Relaxed structures from a DFT study of In at the coincidence interface of Mo(110) with Al-terminated α-Al2O3(0001)

They can include metastable forms and reference structures, such as a clean host or a free molecule. Learned potentials proposed many of the starting structures, and made any amorphous part.

A periodic cell (Al32InMo69O48), relaxed in r2SCAN with the first 27 atoms held:
150
Lattice="6.3667 5.1451 0 -5.4572 7.7176 0 0.1768 0.0924 24.0714" pbc="T T T"
O 5.239 6.445 20.442
O 1.099 3.025 20.467
O 3.167 4.872 20.519
O 0.704 5.77 20.513
O -1.648 6.896 20.548
O 0.429 8.667 20.546
O -2.083 9.647 20.523
O 0.149 11.355 20.457
O -1.373 4.248 20.568
O 2.981 7.551 20.59
O -4.165 8.044 20.561
O 2.474 10.257 20.609
Al -0.515 2.808 21.089
Al 4.003 3.462 21.083
Al -3.272 6.664 21.111
Al 1.34 7.282 21.09
Mo -1.256 5.036 23.339
Mo 3.264 7.663 23.337
Mo 2.335 2.534 23.378
Mo 1.412 5.126 23.393
Mo -4.881 7.73 23.399
Mo 2.358 10.253 23.37
Mo 4.191 5.142 23.454
Mo -2.11 7.685 23.47
Mo -0.348 10.283 23.501
Mo 0.545 7.733 23.584
Mo -0.367 2.527 23.663
Mo 1.308 1.153 1.515
Mo 3.085 3.736 1.486
Mo -2.376 3.753 1.498
Mo 0.391 3.768 1.539
Mo -3.249 6.311 1.477
Mo -0.54 6.297 1.526
Mo 2.198 6.322 1.501
Mo -1.455 8.907 1.541
Mo 1.314 8.891 1.537
Mo 0.395 11.459 1.493
Mo 4.894 6.287 1.567
Mo -1.446 5.023 3.74
Mo 1.291 5.026 3.747
Mo 4.018 5.025 3.747
Mo -0.533 10.178 3.75
Mo 2.199 10.175 3.748
Mo -0.529 2.456 3.752
Mo 2.201 2.455 3.752
Mo -5.071 7.598 3.754
Mo -2.354 7.595 3.751
Mo 0.379 7.6 3.757
Mo 3.105 7.607 3.757
Mo 1.282 1.162 5.966
Mo -2.356 3.744 5.981
Mo 0.381 3.741 5.974
Mo 3.111 3.746 5.986
Mo -3.25 6.313 5.971
Mo -0.524 6.326 5.972
Mo 2.206 6.311 5.98
Mo 4.914 6.306 5.973
Mo -1.447 8.89 5.981
Mo 1.284 8.887 5.984
Mo 0.382 11.446 5.968
Mo -0.536 2.45 8.18
Mo 2.214 2.455 8.206
Mo -1.433 5.032 8.187
Mo 4.033 5.001 8.2
Mo 1.288 5.051 8.195
Mo -5.093 7.592 8.171
Mo -2.348 7.607 8.193
Mo 0.386 7.612 8.172
Mo 3.103 7.599 8.203
Mo -0.527 10.164 8.217
Mo 2.172 10.175 8.231
Mo 1.185 1.084 10.354
Mo -2.325 3.743 10.385
Mo 3.005 3.675 10.449
Mo 0.444 3.768 10.366
Mo 2.208 6.288 10.381
Mo -3.158 6.381 10.412
Mo -0.492 6.375 10.393
Mo 4.865 6.367 10.471
Mo 1.387 8.828 10.493
Mo -1.408 8.926 10.45
In 0.35 11.424 10.728
Mo 2.146 1.978 12.386
Mo -0.466 2.612 12.37
Mo -1.36 5.07 12.377
Mo 2.496 10.332 12.455
Al 2.972 7.697 12.868
Al 1.699 4.673 13.148
Al 6.094 5.191 13.277
Al -0.93 8.472 13.29
O 0.02 4.36 13.915
O 2.309 6.23 13.873
O 1.643 11.597 13.938
O 0.463 1.605 13.995
O 2.463 3.281 14.044
O -0.232 7.015 14.012
O 4.426 7.637 13.952
O -2.638 8.393 13.988
O 1.905 8.797 13.96
O 4.584 5.006 14.085
O -2.319 5.585 14.06
O -0.397 9.961 14.084
Al 4.078 3.503 14.932
Al -3.244 6.838 14.954
Al 1.27 7.359 14.97
Al -0.56 2.906 15.073
Al 1.945 1.815 15.348
Al -0.848 5.691 15.293
Al 3.781 6.209 15.267
Al 1.021 10.092 15.269
O 0.754 5.952 16.14
O -4.097 7.956 16.13
O 0.895 3.066 16.199
O -1.367 4.104 16.157
O 3.188 4.691 16.151
O 5.303 6.644 16.198
O -1.836 6.952 16.216
O 2.747 7.524 16.167
O 0.489 8.531 16.195
O -1.97 9.854 16.213
O 2.564 10.5 16.175
O 0.028 11.399 16.207
Al 3.413 9.091 17.045
Al 1.619 4.599 17.059
Al 6.154 5.223 17.057
Al -1.116 8.458 17.092
Al -0.445 2.838 17.633
Al 4.099 3.477 17.557
Al -3.184 6.685 17.586
Al 1.363 7.351 17.574
O 0.415 1.424 18.343
O 0.217 4.396 18.35
O 4.762 5.027 18.328
O 2.481 3.383 18.358
O -2.34 5.302 18.397
O 2.221 5.962 18.362
O -0.254 7.217 18.384
O 4.294 7.895 18.381
O -2.523 8.232 18.375
O 2.044 8.879 18.382
O -0.518 9.78 18.372
O 1.576 11.722 18.381
Al 1.913 1.763 19.398
Al -0.792 5.646 19.413
Al 3.76 6.285 19.385
Al 1.003 10.112 19.414
Al 1.651 4.523 19.632
Al 6.167 5.149 19.637
Al -1.103 8.386 19.678
Al 3.473 9.051 19.677

A periodic cell (Al32InMo69O48), relaxed in r2SCAN with the first 27 atoms held:
150
Lattice="6.3667 5.1451 0 -5.4572 7.7176 0 0.1768 0.0924 24.0714" pbc="T T T"
O 5.239 6.445 20.442
O 1.099 3.025 20.467
O 3.167 4.872 20.519
O 0.704 5.77 20.513
O -1.648 6.896 20.548
O 0.429 8.667 20.546
O -2.083 9.647 20.523
O 0.149 11.355 20.457
O -1.373 4.248 20.568
O 2.981 7.551 20.59
O -4.165 8.044 20.561
O 2.474 10.257 20.609
Al -0.515 2.808 21.089
Al 4.003 3.462 21.083
Al -3.272 6.664 21.111
Al 1.34 7.282 21.09
Mo -1.256 5.036 23.339
Mo 3.264 7.663 23.337
Mo 2.335 2.534 23.378
Mo 1.412 5.126 23.393
Mo -4.881 7.73 23.399
Mo 2.358 10.253 23.37
Mo 4.191 5.142 23.454
Mo -2.11 7.685 23.47
Mo -0.348 10.283 23.501
Mo 0.545 7.733 23.584
Mo -0.367 2.527 23.663
Mo 1.317 1.16 1.515
Mo 3.091 3.746 1.483
Mo -2.37 3.761 1.497
Mo 0.394 3.772 1.541
Mo -3.244 6.316 1.476
Mo -0.536 6.308 1.53
Mo 2.202 6.327 1.501
Mo -1.451 8.917 1.544
Mo 1.319 8.897 1.535
Mo 0.402 11.468 1.493
Mo 4.897 6.295 1.568
Mo -1.439 5.04 3.743
Mo 1.3 5.039 3.748
Mo 4.025 5.036 3.749
Mo -5.068 7.609 3.749
Mo -0.526 10.19 3.746
Mo 2.207 10.191 3.749
Mo -0.516 2.468 3.751
Mo 2.205 2.468 3.76
Mo -2.342 7.612 3.759
Mo 0.389 7.613 3.752
Mo 3.112 7.624 3.764
Mo 1.3 1.196 5.982
Mo -2.332 3.758 5.97
Mo 0.383 3.77 5.97
Mo 3.129 3.765 5.984
Mo -3.237 6.341 5.972
Mo -0.504 6.341 5.984
Mo 2.211 6.334 5.968
Mo 4.934 6.331 5.977
Mo -1.425 8.913 5.973
Mo 1.288 8.915 5.995
Mo 0.402 11.474 5.981
Mo -0.517 2.484 8.196
Mo 2.225 2.479 8.159
Mo 4.033 5.049 8.169
Mo -1.417 5.066 8.194
Mo 1.332 5.06 8.212
Mo -5.082 7.606 8.19
Mo -2.323 7.622 8.195
Mo 0.404 7.646 8.16
Mo 3.126 7.624 8.217
Mo 2.225 10.187 8.194
Mo -0.534 10.204 8.258
Mo 1.25 1.196 10.344
Mo 2.192 6.429 10.338
Mo -2.302 3.782 10.404
Mo 0.467 3.817 10.382
Mo -3.185 6.38 10.415
Mo -0.49 6.395 10.421
Mo -1.412 8.838 10.435
Mo 0.596 11.522 10.395
Mo 4.93 6.301 10.489
Mo 1.334 8.931 10.486
In 3.299 3.837 10.789
Mo -0.454 2.614 12.366
Mo -1.389 5.061 12.397
Mo 2.37 10.334 12.441
Mo 2.099 1.89 12.451
Al 2.975 7.673 12.844
Al 6.05 5.069 13.138
Al 1.612 4.652 13.205
Al -0.948 8.459 13.284
O 0.452 1.532 13.936
O 2.293 6.205 13.857
O 4.42 7.607 13.937
O 1.912 8.78 13.916
O 2.437 3.26 14.044
O -0.017 4.347 13.974
O -0.238 7.006 14.01
O -2.65 8.352 14.021
O 1.611 11.56 13.977
O 4.57 4.971 14.053
O -2.323 5.564 14.077
O -0.408 9.936 14.094
Al 4.062 3.486 14.926
Al -3.261 6.804 14.964
Al 1.266 7.352 14.959
Al -0.58 2.876 15.075
Al 3.78 6.182 15.237
Al -0.859 5.672 15.302
Al 1.004 10.096 15.281
Al 1.935 1.779 15.369
O 3.176 4.677 16.137
O 0.749 5.942 16.14
O 2.742 7.51 16.149
O -4.103 7.931 16.147
O 0.884 3.039 16.194
O -1.374 4.076 16.175
O 5.295 6.616 16.181
O -1.843 6.934 16.226
O 0.488 8.521 16.189
O -1.978 9.838 16.216
O 2.555 10.48 16.183
O 0.011 11.389 16.212
Al 3.403 9.073 17.046
Al 1.614 4.588 17.056
Al 6.143 5.211 17.057
Al -1.118 8.444 17.092
Al -0.454 2.835 17.632
Al 4.095 3.466 17.558
Al -3.188 6.678 17.592
Al 1.36 7.338 17.567
O 0.408 1.419 18.342
O 0.215 4.39 18.349
O 4.756 5.019 18.328
O 2.476 3.376 18.354
O -2.345 5.295 18.403
O 2.219 5.953 18.359
O -0.256 7.211 18.383
O 4.288 7.883 18.381
O -2.526 8.227 18.379
O 2.04 8.867 18.38
O -0.52 9.772 18.371
O 1.571 11.713 18.384
Al 1.91 1.76 19.398
Al -0.794 5.644 19.414
Al 3.759 6.282 19.385
Al 1.001 10.109 19.414
Al 1.651 4.522 19.631
Al 6.165 5.147 19.637
Al -1.103 8.385 19.678
Al 3.472 9.049 19.677

A periodic cell (Al32InMo69O48), relaxed in r2SCAN with the first 27 atoms held:
150
Lattice="6.3667 5.1451 0 -5.4572 7.7176 0 0.1768 0.0924 24.0714" pbc="T T T"
O 5.239 6.445 20.442
O 1.099 3.025 20.467
O 3.167 4.872 20.519
O 0.704 5.77 20.513
O -1.648 6.896 20.548
O 0.429 8.667 20.546
O -2.083 9.647 20.523
O 0.149 11.355 20.457
O -1.373 4.248 20.568
O 2.981 7.551 20.59
O -4.165 8.044 20.561
O 2.474 10.257 20.609
Al -0.515 2.808 21.089
Al 4.003 3.462 21.083
Al -3.272 6.664 21.111
Al 1.34 7.282 21.09
Mo -1.256 5.036 23.339
Mo 3.264 7.663 23.337
Mo 2.335 2.534 23.378
Mo 1.412 5.126 23.393
Mo -4.881 7.73 23.399
Mo 2.358 10.253 23.37
Mo 4.191 5.142 23.454
Mo -2.11 7.685 23.47
Mo -0.348 10.283 23.501
Mo 0.545 7.733 23.584
Mo -0.367 2.527 23.663
Mo 1.303 1.148 1.514
Mo 3.08 3.737 1.482
Mo -2.385 3.751 1.491
Mo 0.387 3.765 1.537
Mo -3.256 6.309 1.472
Mo -0.549 6.294 1.527
Mo 2.19 6.32 1.5
Mo -1.465 8.904 1.541
Mo 1.306 8.886 1.536
Mo 0.388 11.457 1.489
Mo 4.89 6.289 1.567
Mo -0.553 2.451 3.745
Mo -1.455 5.024 3.737
Mo 1.276 5.021 3.745
Mo 4.003 5.016 3.742
Mo -5.084 7.592 3.747
Mo -0.548 10.174 3.741
Mo 2.183 10.173 3.747
Mo 2.182 2.452 3.756
Mo -2.364 7.594 3.75
Mo 0.364 7.599 3.753
Mo 3.09 7.603 3.758
Mo 1.26 1.165 5.961
Mo -2.373 3.731 5.97
Mo 0.36 3.741 5.969
Mo 3.103 3.742 5.975
Mo -3.278 6.305 5.969
Mo -0.552 6.314 5.965
Mo 2.182 6.307 5.953
Mo 4.91 6.304 5.967
Mo -1.464 8.883 5.98
Mo 1.254 8.88 5.978
Mo 0.354 11.447 5.984
Mo 1.256 5.02 8.143
Mo -0.555 2.447 8.192
Mo 2.197 2.449 8.19
Mo -1.467 5.027 8.195
Mo 3.964 5.028 8.207
Mo -5.122 7.589 8.189
Mo -2.383 7.591 8.176
Mo 0.389 7.595 8.177
Mo 3.1 7.601 8.162
Mo -0.551 10.161 8.206
Mo 2.167 10.166 8.2
Mo 1.231 1.116 10.343
Mo -2.396 3.696 10.413
Mo 0.45 3.792 10.381
Mo -3.291 6.326 10.384
Mo -0.638 6.326 10.403
Mo -1.48 8.874 10.446
Mo 0.382 11.448 10.432
Mo 3.125 3.606 10.455
Mo 4.976 6.292 10.478
Mo 1.235 8.961 10.484
In 2.167 6.277 10.584
Mo 2.128 2.009 12.396
Mo -0.486 2.583 12.354
Mo -1.443 5.029 12.37
Mo 2.239 10.308 12.411
Al 2.999 7.776 12.951
Al 1.675 4.653 13.241
Al 6.052 5.109 13.155
Al -0.93 8.474 13.286
O 2.311 6.249 13.845
O 0.462 1.584 13.944
O 0.005 4.376 13.937
O -0.211 7.045 14.026
O 4.441 7.635 13.979
O -2.634 8.396 13.985
O 1.929 8.824 14.003
O 1.623 11.595 13.958
O 2.465 3.271 14.085
O 4.581 5.001 14.079
O -2.294 5.598 14.062
O -0.38 9.959 14.088
Al 4.092 3.502 14.94
Al -3.241 6.835 14.934
Al 1.272 7.363 14.99
Al -0.539 2.901 15.074
Al -0.845 5.692 15.282
Al 3.804 6.202 15.273
Al 1.026 10.101 15.299
Al 1.959 1.8 15.351
O 0.762 5.948 16.138
O -4.088 7.949 16.129
O 0.907 3.057 16.199
O -1.355 4.095 16.166
O 3.195 4.694 16.153
O 5.319 6.639 16.199
O -1.83 6.953 16.215
O 2.756 7.517 16.168
O 0.502 8.534 16.214
O -1.957 9.85 16.218
O 2.575 10.5 16.184
O 0.031 11.4 16.218
Al 3.424 9.089 17.048
Al 1.625 4.598 17.062
Al 6.165 5.223 17.06
Al -1.112 8.452 17.096
Al -0.443 2.839 17.63
Al 4.105 3.474 17.565
Al -3.179 6.682 17.577
Al 1.368 7.352 17.583
O 0.419 1.424 18.344
O 4.766 5.027 18.33
O 2.485 3.383 18.359
O 0.222 4.395 18.35
O -2.336 5.301 18.399
O 2.224 5.961 18.365
O -0.251 7.215 18.387
O 4.297 7.892 18.383
O -2.52 8.231 18.377
O 2.05 8.878 18.386
O -0.515 9.778 18.378
O 1.581 11.723 18.382
Al 1.914 1.762 19.398
Al -0.792 5.646 19.413
Al 3.763 6.284 19.386
Al 1.005 10.112 19.416
Al 1.652 4.523 19.633
Al 6.168 5.149 19.638
Al -1.103 8.386 19.679
Al 3.474 9.051 19.677

A periodic cell (Al32InMo69O48), relaxed in r2SCAN with the first 27 atoms held:
150
Lattice="6.3667 5.1451 0 -5.4572 7.7176 0 0.1768 0.0924 24.0714" pbc="T T T"
O 5.239 6.445 20.442
O 1.099 3.025 20.467
O 3.167 4.872 20.519
O 0.704 5.77 20.513
O -1.648 6.896 20.548
O 0.429 8.667 20.546
O -2.083 9.647 20.523
O 0.149 11.355 20.457
O -1.373 4.248 20.568
O 2.981 7.551 20.59
O -4.165 8.044 20.561
O 2.474 10.257 20.609
Al -0.515 2.808 21.089
Al 4.003 3.462 21.083
Al -3.272 6.664 21.111
Al 1.34 7.282 21.09
Mo -1.256 5.036 23.339
Mo 3.264 7.663 23.337
Mo 2.335 2.534 23.378
Mo 1.412 5.126 23.393
Mo -4.881 7.73 23.399
Mo 2.358 10.253 23.37
Mo 4.191 5.142 23.454
Mo -2.11 7.685 23.47
Mo -0.348 10.283 23.501
Mo 0.545 7.733 23.584
Mo -0.367 2.527 23.663
Mo 1.31 1.148 1.517
Mo 3.086 3.733 1.482
Mo -2.374 3.751 1.495
Mo 0.392 3.765 1.541
Mo -3.248 6.307 1.474
Mo -0.539 6.297 1.527
Mo 2.198 6.321 1.499
Mo -1.457 8.903 1.543
Mo 1.315 8.888 1.538
Mo 0.395 11.457 1.489
Mo 4.895 6.288 1.566
Mo -0.53 2.451 3.746
Mo -1.448 5.02 3.741
Mo 1.292 5.018 3.743
Mo 4.02 5.017 3.744
Mo -5.064 7.593 3.747
Mo -0.531 10.171 3.747
Mo 2.195 10.171 3.74
Mo 2.198 2.45 3.754
Mo -2.345 7.591 3.756
Mo 0.38 7.591 3.755
Mo 3.105 7.601 3.759
Mo 1.282 1.157 5.965
Mo -2.346 3.735 5.969
Mo 0.389 3.732 5.976
Mo 3.12 3.734 5.977
Mo -3.253 6.309 5.971
Mo -0.513 6.316 5.972
Mo 2.2 6.304 5.974
Mo 4.925 6.294 5.969
Mo -1.442 8.886 5.969
Mo 1.29 8.881 5.989
Mo 0.387 11.44 5.972
Mo -0.531 2.438 8.18
Mo 2.239 2.437 8.212
Mo -1.425 5.015 8.181
Mo 1.315 5.014 8.181
Mo 4.021 5.01 8.172
Mo -5.103 7.582 8.198
Mo -2.347 7.587 8.182
Mo 0.383 7.614 8.18
Mo 3.127 7.567 8.2
Mo -0.52 10.17 8.219
Mo 2.208 10.156 8.202
Mo 1.16 1.064 10.378
Mo -2.321 3.733 10.385
Mo 0.458 3.757 10.358
Mo -0.466 6.237 10.364
Mo 2.233 6.282 10.377
Mo -3.212 6.356 10.385
Mo 0.392 11.414 10.409
Mo 3.062 3.762 10.463
Mo 4.889 6.261 10.478
Mo 1.441 8.906 10.462
In -1.383 8.858 10.696
Mo 1.986 2.019 12.412
Mo -0.509 2.589 12.363
Mo -1.394 5.046 12.367
Mo 2.354 10.341 12.416
Al 2.943 7.697 12.857
Al 6.044 5.095 13.136
Al 1.668 4.669 13.166
Al -0.987 8.474 13.469
O -0.002 4.382 13.938
O 2.295 6.229 13.873
O 4.401 7.641 13.946
O 1.899 8.808 13.943
O 0.439 1.587 13.96
O -2.314 5.603 14.048
O -0.226 7.028 14.038
O -2.685 8.387 14.004
O 1.611 11.581 13.955
O 2.45 3.281 14.076
O 4.579 5.004 14.07
O -0.409 9.982 14.094
Al 4.06 3.525 14.943
Al -3.268 6.82 14.955
Al 1.281 7.364 14.982
Al -0.57 2.906 15.064
Al 3.785 6.211 15.249
Al -0.853 5.684 15.291
Al 1.014 10.112 15.283
Al 1.932 1.811 15.363
O 0.751 5.959 16.15
O -4.105 7.95 16.139
O 0.884 3.065 16.2
O -1.374 4.101 16.16
O 3.185 4.702 16.153
O 5.299 6.645 16.188
O -1.842 6.954 16.214
O 2.745 7.529 16.164
O 0.485 8.542 16.191
O -1.974 9.85 16.217
O 2.561 10.5 16.177
O 0.017 11.404 16.215
Al 3.411 9.091 17.049
Al 1.616 4.603 17.061
Al 6.146 5.229 17.057
Al -1.119 8.457 17.1
Al -0.45 2.842 17.628
Al 4.098 3.477 17.565
Al -3.188 6.689 17.587
Al 1.361 7.348 17.578
O 0.411 1.426 18.342
O 4.76 5.029 18.331
O 2.478 3.384 18.356
O 0.214 4.398 18.35
O -2.343 5.304 18.398
O 2.22 5.963 18.365
O -0.257 7.22 18.384
O 4.291 7.895 18.381
O -2.525 8.233 18.379
O 2.041 8.879 18.381
O -0.52 9.78 18.375
O 1.573 11.721 18.383
Al 1.91 1.763 19.399
Al -0.794 5.646 19.415
Al 3.76 6.285 19.387
Al 1.002 10.112 19.416
Al 1.65 4.524 19.633
Al 6.166 5.148 19.638
Al -1.104 8.386 19.682
Al 3.472 9.051 19.678

A periodic cell (Al32InMo69O48), relaxed in r2SCAN with the first 27 atoms held:
150
Lattice="6.3667 5.1451 0 -5.4572 7.7176 0 0.1768 0.0924 24.0714" pbc="T T T"
O 5.239 6.445 20.442
O 1.099 3.025 20.467
O 3.167 4.872 20.519
O 0.704 5.77 20.513
O -1.648 6.896 20.548
O 0.429 8.667 20.546
O -2.083 9.647 20.523
O 0.149 11.355 20.457
O -1.373 4.248 20.568
O 2.981 7.551 20.59
O -4.165 8.044 20.561
O 2.474 10.257 20.609
Al -0.515 2.808 21.089
Al 4.003 3.462 21.083
Al -3.272 6.664 21.111
Al 1.34 7.282 21.09
Mo -1.256 5.036 23.339
Mo 3.264 7.663 23.337
Mo 2.335 2.534 23.378
Mo 1.412 5.126 23.393
Mo -4.881 7.73 23.399
Mo 2.358 10.253 23.37
Mo 4.191 5.142 23.454
Mo -2.11 7.685 23.47
Mo -0.348 10.283 23.501
Mo 0.545 7.733 23.584
Mo -0.367 2.527 23.663
Mo 1.299 1.149 1.512
Mo -2.386 3.748 1.49
Mo 3.076 3.733 1.48
Mo 0.38 3.765 1.541
Mo -3.258 6.307 1.475
Mo -0.55 6.295 1.524
Mo 2.188 6.318 1.497
Mo -1.467 8.904 1.54
Mo 1.303 8.888 1.535
Mo 0.385 11.459 1.487
Mo 4.884 6.288 1.563
Mo 2.174 2.449 3.748
Mo -0.553 2.456 3.743
Mo -1.465 5.026 3.744
Mo 1.271 5.022 3.737
Mo 3.996 5.019 3.737
Mo -5.092 7.594 3.745
Mo -2.372 7.595 3.743
Mo 0.362 7.595 3.745
Mo -0.556 10.172 3.743
Mo 2.179 10.174 3.738
Mo 3.085 7.606 3.755
Mo 1.246 1.166 5.963
Mo -2.38 3.729 5.97
Mo 0.35 3.734 5.97
Mo 3.083 3.747 5.972
Mo -3.29 6.303 5.968
Mo -0.561 6.307 5.961
Mo 2.164 6.31 5.966
Mo 4.887 6.302 5.968
Mo -1.473 8.883 5.964
Mo 1.254 8.883 5.981
Mo 0.35 11.446 5.963
Mo 2.182 2.449 8.183
Mo -0.585 2.451 8.206
Mo -1.467 5.014 8.189
Mo 1.264 5.029 8.192
Mo 3.972 5.015 8.169
Mo -5.164 7.595 8.181
Mo -2.391 7.597 8.167
Mo 0.346 7.597 8.168
Mo 3.086 7.576 8.207
Mo -0.585 10.172 8.188
Mo 2.164 10.163 8.186
Mo -3.26 6.349 10.299
Mo 1.163 8.77 10.321
Mo 0.331 11.44 10.333
Mo 1.177 1.09 10.354
Mo 0.448 3.757 10.371
Mo -0.565 6.315 10.411
Mo 2.177 6.278 10.374
Mo 3.084 3.686 10.471
Mo -2.412 3.766 10.461
Mo 4.862 6.291 10.489
Mo -1.5 8.884 10.452
Mo 2.128 1.959 12.389
Mo -0.488 2.621 12.366
Mo -1.375 5.031 12.374
In 1.946 10.273 12.462
Al 3.005 7.602 12.872
Al 1.691 4.65 13.162
Al 6.085 5.171 13.222
Al -0.925 8.463 13.305
O 0.039 4.353 13.944
O 2.325 6.183 13.898
O 1.944 8.715 13.904
O 0.471 1.598 13.968
O 2.487 3.26 14.041
O -0.2 7.036 14.033
O 4.438 7.617 13.966
O -2.623 8.39 13.995
O 1.633 11.632 14.028
O 4.598 4.994 14.088
O -2.248 5.596 14.051
O -0.339 9.955 14.092
Al 4.088 3.498 14.931
Al -3.207 6.819 14.941
Al 1.292 7.352 14.977
Al -0.54 2.896 15.073
Al -0.822 5.684 15.28
Al 3.799 6.193 15.277
Al 1.961 1.796 15.352
Al 1.015 10.121 15.364
O -4.069 7.942 16.146
O 0.914 3.053 16.2
O -1.346 4.089 16.169
O 3.2 4.679 16.159
O 0.769 5.953 16.153
O 5.321 6.634 16.2
O -1.815 6.944 16.221
O 2.763 7.518 16.169
O 0.512 8.535 16.207
O -1.947 9.845 16.206
O 2.588 10.482 16.182
O 0.028 11.404 16.234
Al 1.627 4.593 17.061
Al 6.173 5.229 17.067
Al -1.105 8.449 17.097
Al 3.434 9.079 17.052
Al -0.439 2.839 17.629
Al 4.103 3.479 17.566
Al -3.172 6.686 17.581
Al 1.373 7.344 17.578
O 0.421 1.425 18.346
O 4.769 5.029 18.334
O 2.486 3.378 18.361
O 0.224 4.394 18.352
O -2.334 5.301 18.401
O 2.229 5.957 18.366
O -0.246 7.217 18.388
O 4.302 7.892 18.384
O -2.515 8.232 18.378
O 2.052 8.875 18.386
O -0.512 9.779 18.374
O 1.586 11.72 18.383
Al 1.915 1.762 19.399
Al -0.79 5.645 19.413
Al 3.764 6.284 19.387
Al 1.006 10.11 19.416
Al 1.652 4.523 19.633
Al 6.168 5.148 19.64
Al -1.101 8.386 19.68
Al 3.474 9.051 19.678

A periodic cell (Al32InMo69O48), relaxed in r2SCAN with the first 27 atoms held:
150
Lattice="6.3667 5.1451 0 -5.4572 7.7176 0 0.1768 0.0924 24.0714" pbc="T T T"
O 5.239 6.445 20.442
O 1.099 3.025 20.467
O 3.167 4.872 20.519
O 0.704 5.77 20.513
O -1.648 6.896 20.548
O 0.429 8.667 20.546
O -2.083 9.647 20.523
O 0.149 11.355 20.457
O -1.373 4.248 20.568
O 2.981 7.551 20.59
O -4.165 8.044 20.561
O 2.474 10.257 20.609
Al -0.515 2.808 21.089
Al 4.003 3.462 21.083
Al -3.272 6.664 21.111
Al 1.34 7.282 21.09
Mo -1.256 5.036 23.339
Mo 3.264 7.663 23.337
Mo 2.335 2.534 23.378
Mo 1.412 5.126 23.393
Mo -4.881 7.73 23.399
Mo 2.358 10.253 23.37
Mo 4.191 5.142 23.454
Mo -2.11 7.685 23.47
Mo -0.348 10.283 23.501
Mo 0.545 7.733 23.584
Mo -0.367 2.527 23.663
Mo 1.304 1.147 1.517
Mo -2.381 3.748 1.497
Mo 3.08 3.733 1.482
Mo 0.385 3.759 1.543
Mo -3.256 6.304 1.474
Mo -0.544 6.292 1.528
Mo 2.191 6.317 1.499
Mo -1.464 8.9 1.543
Mo 1.308 8.883 1.537
Mo 0.389 11.452 1.492
Mo 4.889 6.282 1.566
Mo -1.462 5.018 3.741
Mo 1.282 5.013 3.75
Mo 4.007 5.012 3.742
Mo -0.544 10.169 3.745
Mo -0.541 2.446 3.751
Mo 2.185 2.442 3.756
Mo -5.079 7.587 3.754
Mo -2.356 7.589 3.753
Mo 0.369 7.588 3.755
Mo 3.093 7.596 3.761
Mo 2.189 10.167 3.751
Mo 1.26 1.151 5.965
Mo -2.356 3.72 5.974
Mo 0.363 3.731 5.974
Mo 3.11 3.725 5.989
Mo -3.276 6.294 5.986
Mo -0.538 6.298 5.969
Mo 2.189 6.296 5.965
Mo 4.9 6.295 5.986
Mo -1.464 8.869 5.976
Mo 1.268 8.871 5.984
Mo 0.362 11.434 5.973
Mo 0.369 7.584 8.146
Mo -0.561 2.432 8.191
Mo 2.2 2.438 8.185
Mo -1.454 5.018 8.206
Mo 1.29 5.009 8.199
Mo 3.994 5.003 8.166
Mo -5.13 7.575 8.209
Mo -2.371 7.593 8.175
Mo 3.076 7.584 8.232
Mo -0.521 10.147 8.241
Mo 2.201 10.153 8.173
Mo 1.17 1.111 10.358
Mo -2.344 3.734 10.421
Mo 0.446 3.725 10.371
Mo 2.232 6.135 10.363
Mo -3.239 6.327 10.44
Mo -0.52 6.349 10.392
Mo -1.591 8.849 10.439
Mo 0.371 11.491 10.359
Mo 3.113 3.673 10.476
Mo 4.881 6.269 10.497
In 1.161 8.772 10.689
Mo 2.108 1.944 12.419
Mo -0.47 2.594 12.373
Mo -1.337 5.07 12.39
Mo 2.565 10.392 12.511
Al 3.018 7.669 12.864
Al 1.698 4.671 13.143
Al 6.079 5.118 13.172
Al -0.967 8.472 13.308
O 0.026 4.371 13.932
O 2.32 6.224 13.871
O 1.925 8.782 13.892
O 0.461 1.579 13.975
O 2.462 3.277 14.039
O -0.227 7.026 14.01
O 4.438 7.631 13.965
O -2.649 8.391 14.027
O 1.632 11.594 13.983
O 4.595 4.999 14.07
O -2.323 5.626 14.054
O -0.398 9.955 14.084
Al 4.077 3.507 14.925
Al -3.255 6.847 14.985
Al 1.285 7.37 14.955
Al -0.55 2.904 15.073
Al -0.838 5.7 15.298
Al 3.797 6.205 15.257
Al 1.014 10.116 15.27
Al 1.944 1.811 15.361
O 3.191 4.694 16.144
O 0.763 5.964 16.141
O 0.899 3.068 16.2
O -1.365 4.111 16.15
O 5.31 6.646 16.2
O -1.831 6.954 16.224
O 2.755 7.532 16.155
O -4.092 7.96 16.16
O 0.499 8.541 16.181
O -1.966 9.857 16.216
O 2.567 10.499 16.173
O 0.025 11.404 16.211
Al 3.418 9.094 17.043
Al 1.624 4.606 17.058
Al 6.152 5.226 17.062
Al -1.107 8.462 17.092
Al -0.442 2.838 17.635
Al 4.1 3.477 17.556
Al -3.18 6.692 17.599
Al 1.368 7.352 17.565
O 0.415 1.426 18.349
O 0.218 4.399 18.347
O 4.762 5.028 18.33
O 2.482 3.386 18.357
O -2.338 5.305 18.399
O 2.224 5.964 18.359
O -0.249 7.222 18.38
O 4.296 7.897 18.379
O -2.518 8.236 18.381
O 2.047 8.88 18.379
O -0.515 9.782 18.37
O 1.577 11.721 18.385
Al 1.913 1.763 19.401
Al -0.791 5.647 19.414
Al 3.761 6.285 19.386
Al 1.004 10.111 19.415
Al 1.652 4.523 19.632
Al 6.166 5.148 19.64
Al -1.102 8.386 19.679
Al 3.473 9.051 19.677
